Relaxed structures: Pna21 ZnSiN2(100) on Pm-3m Ca3SnO(100)

3 cells of ZnSiN2(100) on 4 of Ca3SnO(100), with [001] along [001]; the film is strained by +2.7% and −4.2% in the plane and +0.2% along its normal. The learned potential PET-MAD placed the film on the substrate, for up to three pairs of terminations. DFT then relaxed up to 6 Å on each side of the interface, with the rest of the substrate held and the rest of the film rigid, and the same atoms of each slab alone.

The interface (60 Ca, 84 N, 20 O, 42 Si, 20 Sn and 42 Zn atoms), relaxed in r2SCAN+rVV10:
268
Lattice="0 4.8088 0 -19.235 0 0 0 0 56" pbc="T T F"
O -11.965 2.407 6.601
O -2.347 2.407 6.601
Ca -12.486 4.805 6.615
Ca -2.869 4.805 6.615
Ca -9.857 2.405 6.651
Ca -0.239 2.405 6.651
Sn -9.627 0.001 8.729
Sn -0.009 0.001 8.729
Ca -16.57 2.404 8.833
Ca -6.953 2.404 8.833
Ca -12.304 2.403 8.887
Ca -2.686 2.403 8.887
Sn -14.443 0 9.064
Sn -4.825 0 9.064
O -16.851 2.403 11.241
Ca -9.623 2.406 11.166
O -7.233 2.403 11.241
Ca -0.005 2.406 11.166
Ca -16.847 0.001 11.253
Ca -12.007 0.001 11.292
Ca -7.229 0.001 11.253
Ca -2.39 0.001 11.292
O -12.005 2.403 11.318
O -2.388 2.403 11.318
Ca -14.428 2.406 11.38
Ca -4.811 2.406 11.38
Sn -14.426 0 13.678
Sn -9.617 0 13.678
Sn -4.809 0 13.678
Sn 0 0 13.678
Ca -16.831 2.404 13.678
Ca -12.022 2.404 13.678
Ca -7.213 2.404 13.678
Ca -2.404 2.404 13.678
Ca -16.831 0 16.082
Ca -12.022 0 16.082
Ca -7.213 0 16.082
Ca -2.404 0 16.082
O -16.831 2.404 16.082
Ca -14.426 2.404 16.082
O -12.022 2.404 16.082
Ca -9.617 2.404 16.082
O -7.213 2.404 16.082
Ca -4.809 2.404 16.082
O -2.404 2.404 16.082
Ca 0 2.404 16.082
Sn -14.426 0 18.487
Sn -9.617 0 18.487
Sn -4.809 0 18.487
Sn 0 0 18.487
Ca -16.831 2.404 18.487
Ca -12.022 2.404 18.487
Ca -7.213 2.404 18.487
Ca -2.404 2.404 18.487
Ca -16.831 0 20.891
Ca -12.022 0 20.891
Ca -7.213 0 20.891
Ca -2.404 0 20.891
O -16.831 2.404 20.891
Ca -14.426 2.404 20.891
O -12.022 2.404 20.891
Ca -9.617 2.404 20.891
O -7.213 2.404 20.891
Ca -4.809 2.404 20.891
O -2.404 2.404 20.891
Ca 0 2.404 20.891
Sn -14.426 0 23.295
Sn -9.617 0 23.295
Sn -4.809 0 23.295
Sn 0 0 23.295
Ca -16.831 2.404 23.295
Ca -12.022 2.404 23.295
Ca -7.213 2.404 23.295
Ca -2.404 2.404 23.295
O -16.845 2.416 25.648
Ca -16.846 0.01 25.72
Ca -12.013 0.016 25.726
Ca -7.211 0 25.708
Ca -2.403 0.006 25.675
Ca -19.225 2.416 25.702
Ca -14.44 2.421 25.707
O -12.012 2.425 25.704
O -7.2 2.408 25.715
Ca -4.802 2.408 25.684
O -2.411 2.411 25.681
Ca -9.621 2.426 25.757
Sn -14.421 0.05 27.875
Sn -4.76 0.001 27.936
Sn -0.094 0.02 27.937
Sn -9.592 0.078 28.002
Ca -2.409 2.41 28.193
Ca -12.101 2.394 28.343
Ca -7.104 2.35 28.253
Ca -16.843 2.411 28.372
O -16.89 2.821 30.57
Ca -9.081 3.946 30.829
Ca -14.804 4.099 30.831
Ca -18.146 4.652 30.786
Ca -5.573 4.635 30.875
O -6.907 2.694 31.125
Zn -16.629 2.175 32.397
N -16.625 0.221 32.589
N -10.168 0.186 32.581
N -3.906 0.154 32.553
Si -13.51 2.171 32.598
N -7.322 0.45 32.745
Si -7.168 2.163 32.672
N -0.91 0.422 32.779
N -13.787 0.474 32.811
Zn -10.44 2.049 32.934
Zn -4.013 2.067 32.869
Si -0.807 2.041 33.102
N -14.998 2.909 33.337
N -8.607 2.883 33.329
N -2.25 2.854 33.342
Zn -11.991 4.588 33.374
Si -2.448 4.584 33.381
Si -15.211 4.631 33.529
Si -8.778 4.619 33.513
Zn -18.264 4.616 33.617
N -18.597 2.633 33.697
N -12.16 2.619 33.704
N -5.775 2.606 33.679
Zn -5.605 4.602 33.655
N -2.529 0.201 35.134
N -15.345 0.226 35.228
N -8.907 0.213 35.211
Zn -15.13 2.228 35.238
Zn -8.755 2.222 35.31
N -11.789 0.465 35.447
Si -18.356 2.182 35.389
Si -11.986 2.171 35.37
Si -5.587 2.179 35.374
Zn -2.357 2.198 35.401
N -18.212 0.475 35.498
N -5.393 0.477 35.507
N -16.936 2.883 36.028
N -10.525 2.87 36.025
N -4.131 2.879 36.013
Si -16.749 4.593 36.138
Zn -13.562 4.619 36.147
Si -10.367 4.588 36.115
Si -3.935 4.593 36.117
Zn -7.191 4.618 36.188
Zn -0.769 4.62 36.156
N -13.389 2.622 36.308
N -6.982 2.627 36.301
N -0.568 2.622 36.296
N -16.591 0.225 37.805
N -10.179 0.225 37.805
N -3.767 0.225 37.805
Zn -16.793 2.219 37.945
Zn -10.381 2.219 37.945
Zn -3.969 2.219 37.945
Si -13.562 2.183 37.985
Si -7.151 2.183 37.985
Si -0.739 2.183 37.985
N -13.735 0.469 38.081
N -7.323 0.469 38.081
N -0.912 0.469 38.081
N -14.999 2.876 38.647
N -8.588 2.876 38.647
N -2.176 2.876 38.647
Si -15.177 4.588 38.742
Si -8.765 4.588 38.742
Si -2.354 4.588 38.742
Zn -18.364 4.62 38.789
Zn -11.952 4.62 38.789
Zn -5.54 4.62 38.789
N -18.563 2.622 38.927
N -12.151 2.622 38.927
N -5.74 2.622 38.927
N -15.357 0.218 40.422
N -8.945 0.218 40.422
N -2.533 0.218 40.422
Si -18.382 2.185 40.608
Zn -15.156 2.215 40.562
Si -11.971 2.185 40.608
Zn -8.745 2.215 40.562
Si -5.559 2.185 40.608
Zn -2.333 2.215 40.562
N -18.205 0.473 40.703
N -11.793 0.473 40.703
N -5.381 0.473 40.703
N -16.94 2.874 41.27
N -10.528 2.874 41.27
N -4.116 2.874 41.27
Si -16.767 4.588 41.364
Zn -13.586 4.623 41.406
Si -10.355 4.588 41.364
Zn -7.174 4.623 41.406
Si -3.944 4.588 41.364
Zn -0.762 4.623 41.406
N -13.383 2.629 41.545
N -6.972 2.629 41.545
N -0.56 2.629 41.545
N -16.591 0.225 43.045
N -10.179 0.225 43.045
N -3.767 0.225 43.045
Zn -16.793 2.219 43.185
Si -13.562 2.183 43.225
Zn -10.381 2.219 43.185
Si -7.151 2.183 43.225
Zn -3.969 2.219 43.185
Si -0.739 2.183 43.225
N -13.735 0.469 43.321
N -7.323 0.469 43.321
N -0.912 0.469 43.321
N -14.999 2.876 43.887
N -8.588 2.876 43.887
N -2.176 2.876 43.887
Zn -18.364 4.62 44.029
Si -15.177 4.588 43.982
Zn -11.952 4.62 44.029
Si -8.765 4.588 43.982
Zn -5.54 4.62 44.029
Si -2.354 4.588 43.982
N -18.563 2.622 44.167
N -12.151 2.622 44.167
N -5.74 2.622 44.167
N -15.356 0.227 45.665
N -8.944 0.227 45.665
N -2.533 0.227 45.665
Zn -15.158 2.223 45.816
Zn -8.746 2.223 45.816
Zn -2.334 2.223 45.816
N -18.209 0.477 45.934
N -11.798 0.477 45.934
N -5.386 0.477 45.934
Si -18.384 2.197 45.856
Si -11.973 2.197 45.856
Si -5.561 2.197 45.856
N -16.939 2.874 46.502
N -10.527 2.874 46.502
N -4.116 2.874 46.502
Si -16.783 4.574 46.564
Zn -13.558 4.606 46.567
Si -10.371 4.574 46.564
Zn -7.146 4.606 46.567
Si -3.959 4.574 46.564
Zn -0.734 4.606 46.567
N -13.402 2.612 46.775
N -6.99 2.612 46.775
N -0.579 2.612 46.775
N -16.584 0.242 48.268
N -10.172 0.242 48.268
N -3.76 0.242 48.268
Si -13.481 2.214 48.529
Si -7.069 2.214 48.529
Si -0.658 2.214 48.529
N -13.687 0.485 48.578
N -7.276 0.485 48.578
N -0.864 0.485 48.578
Zn -16.816 2.209 48.569
Zn -10.404 2.209 48.569
Zn -3.993 2.209 48.569
Si -15.105 4.463 48.825
Si -8.693 4.463 48.825
Si -2.282 4.463 48.825
N -14.995 2.859 49.094
N -8.584 2.859 49.094
N -2.172 2.859 49.094
Zn -18.368 4.491 49.177
Zn -11.956 4.491 49.177
Zn -5.544 4.491 49.177
N -18.507 2.613 49.388
N -12.095 2.613 49.388
N -5.683 2.613 49.388

The strained slab of Pna21 ZnSiN2(100) alone (84 N, 42 Si and 42 Zn atoms), relaxed in r2SCAN+rVV10:
168
Lattice="0 4.8088 0 -19.235 0 0 0 0 30.24" pbc="T T F"
N -16.653 0.274 6.714
N -10.241 0.274 6.714
N -3.829 0.274 6.714
Zn -16.789 2.156 6.921
Zn -10.377 2.156 6.921
Zn -3.965 2.156 6.921
N -13.749 0.519 6.995
N -7.338 0.519 6.995
N -0.926 0.518 6.995
Si -13.636 2.122 7.263
Si -7.225 2.122 7.263
Si -0.813 2.122 7.263
N -15.051 2.955 7.528
N -8.64 2.955 7.527
N -2.228 2.955 7.528
Zn -18.344 4.677 7.538
Zn -11.933 4.677 7.538
Zn -5.521 4.677 7.538
Si -15.263 4.681 7.565
Si -8.851 4.681 7.565
Si -2.44 4.681 7.565
N -18.571 2.704 7.834
N -12.159 2.704 7.834
N -5.747 2.704 7.834
N -15.338 0.268 9.325
N -8.927 0.268 9.325
N -2.515 0.268 9.325
Si -18.37 2.231 9.536
Si -11.958 2.231 9.536
Si -5.547 2.231 9.536
Zn -15.184 2.261 9.534
Zn -8.772 2.261 9.534
Zn -2.36 2.261 9.534
N -18.21 0.532 9.602
N -11.799 0.532 9.602
N -5.387 0.532 9.602
N -16.943 2.945 10.17
N -10.531 2.945 10.17
N -4.119 2.945 10.17
Si -16.764 4.662 10.249
Si -10.353 4.662 10.248
Si -3.941 4.662 10.248
Zn -13.582 4.684 10.28
Zn -7.171 4.684 10.28
Zn -0.759 4.684 10.28
N -13.384 2.686 10.437
N -6.972 2.686 10.437
N -0.56 2.686 10.437
N -16.589 0.282 11.941
N -10.177 0.282 11.941
N -3.766 0.282 11.941
Si -13.561 2.241 12.121
Si -7.149 2.241 12.121
Si -0.737 2.241 12.121
Zn -16.791 2.277 12.081
Zn -10.38 2.277 12.081
Zn -3.968 2.277 12.081
N -13.733 0.526 12.216
N -7.322 0.526 12.216
N -0.91 0.526 12.216
N -14.998 2.933 12.782
N -8.586 2.933 12.782
N -2.175 2.933 12.782
Si -15.175 4.645 12.877
Si -8.764 4.645 12.877
Si -2.352 4.645 12.877
Zn -18.362 4.678 12.924
Zn -11.95 4.678 12.924
Zn -5.539 4.678 12.924
N -18.561 2.68 13.062
N -12.15 2.68 13.062
N -5.738 2.68 13.062
N -15.355 0.276 14.558
N -8.943 0.276 14.558
N -2.531 0.276 14.558
Si -18.381 2.243 14.744
Si -11.969 2.243 14.744
Si -5.557 2.243 14.744
Zn -15.155 2.273 14.697
Zn -8.743 2.273 14.697
Zn -2.331 2.273 14.697
N -18.203 0.53 14.838
N -11.791 0.53 14.838
N -5.38 0.53 14.838
N -16.938 2.931 15.406
N -10.526 2.931 15.406
N -4.115 2.931 15.406
Si -16.765 4.645 15.5
Si -10.354 4.645 15.5
Si -3.942 4.645 15.5
Zn -13.584 4.68 15.541
Zn -7.172 4.68 15.541
Zn -0.761 4.68 15.541
N -13.382 2.687 15.681
N -6.97 2.687 15.681
N -0.558 2.687 15.681
N -16.589 0.282 17.181
N -10.177 0.282 17.181
N -3.766 0.282 17.181
Zn -16.791 2.277 17.321
Zn -10.38 2.277 17.321
Zn -3.968 2.277 17.321
Si -13.561 2.241 17.361
Si -7.149 2.241 17.361
Si -0.737 2.241 17.361
N -13.733 0.526 17.456
N -7.322 0.526 17.456
N -0.91 0.526 17.456
N -14.998 2.933 18.022
N -8.586 2.933 18.022
N -2.175 2.933 18.022
Si -15.175 4.645 18.117
Si -8.764 4.645 18.117
Si -2.352 4.645 18.117
Zn -18.362 4.678 18.164
Zn -11.95 4.678 18.164
Zn -5.539 4.678 18.164
N -18.561 2.68 18.302
N -12.15 2.68 18.302
N -5.738 2.68 18.302
N -15.354 0.284 19.801
N -8.943 0.284 19.801
N -2.531 0.284 19.801
Si -18.383 2.255 19.992
Zn -15.156 2.281 19.952
Si -11.971 2.255 19.992
Zn -8.744 2.281 19.952
Si -5.559 2.255 19.992
Zn -2.333 2.281 19.952
N -18.208 0.534 20.07
N -11.796 0.534 20.07
N -5.385 0.534 20.07
N -16.938 2.932 20.638
N -10.526 2.932 20.638
N -4.114 2.932 20.638
Si -16.781 4.632 20.7
Si -10.369 4.632 20.7
Si -3.958 4.632 20.7
Zn -13.556 4.663 20.703
Zn -7.144 4.663 20.703
Zn -0.733 4.663 20.703
N -13.4 2.669 20.911
N -6.989 2.669 20.911
N -0.577 2.669 20.911
N -16.582 0.299 22.403
N -10.17 0.299 22.403
N -3.759 0.299 22.403
N -13.686 0.543 22.713
N -7.274 0.543 22.713
N -0.862 0.543 22.713
Zn -16.814 2.267 22.705
Si -13.48 2.272 22.664
Zn -10.403 2.267 22.705
Si -7.068 2.272 22.664
Zn -3.991 2.267 22.705
Si -0.656 2.272 22.664
Si -15.103 4.52 22.96
Si -8.692 4.52 22.96
Si -2.28 4.52 22.96
N -14.994 2.916 23.23
N -8.582 2.916 23.23
N -2.17 2.916 23.23
Zn -18.366 4.548 23.313
Zn -11.954 4.548 23.313
Zn -5.543 4.548 23.313
N -18.505 2.671 23.524
N -12.093 2.671 23.524
N -5.682 2.671 23.524
